Relaxed point defects in Si2Al2O7 (P-1)

Each is one defect in a periodic cell, named by the atoms that it adds and removes. Nearby atoms may have rearranged, and its site needn't be the most stable one. Unless it was free, the lattice is the bulk crystal's, which may come from another functional.

One interstitial H atom (Al8HO28Si8, net moment 1 μB), relaxed in r2SCAN with the lattice free:
45
Lattice="-0.5343 3.8097 -5.6827 -2.9989 -6.2079 -0.0061 -7.2992 6.2802 0.0508" pbc="T T T"
O -4.907 2.973 -5.515
O -7.071 9.217 -5.467
O -2.338 2.447 -5.114
O -7.531 2.517 -5.118
Si -3.849 1.578 -4.972
Si -2.8 -1.558 -4.892
Si -4.94 4.698 -4.874
Si -6.036 7.848 -4.927
O -5.286 0.529 -4.832
O -7.486 6.839 -4.761
O -2.891 0.141 -4.193
O -5.033 6.4 -4.182
H -5.92 2.06 -3.927
O -3.499 4.531 -3.857
O -8.649 4.559 -3.813
O -3.698 -2.161 -3.502
O -5.844 4.104 -3.462
Al -6.292 0.14 -3.367
Al -7.392 3.248 -3.41
Al -2.249 3.22 -3.441
Al -8.436 6.368 -3.308
O -9.126 2.184 -3.217
O -3.947 2.151 -3.243
O -1.693 1.712 -2.428
Al -2.384 -2.473 -2.328
O -6.929 1.739 -2.308
Al -4.539 3.774 -2.28
O -4.998 -0.157 -2.172
Al -3.435 0.641 -2.227
Al -8.586 0.69 -2.172
O -7.131 6.062 -2.131
O -2.183 -0.663 -1.811
O -7.333 -0.632 -1.793
O -5.775 -2.483 -1.473
O -7.939 3.764 -1.423
O -3.325 -2.955 -0.878
Si -5.885 -0.788 -0.78
O -5.502 3.295 -0.83
Si -4.78 -3.97 -0.733
Si -6.965 2.296 -0.65
Si -8.03 5.441 -0.74
O -3.333 1.409 -0.56
O -8.506 1.444 -0.488
O -3.764 -5.344 -0.172
O -5.912 0.914 -0.122
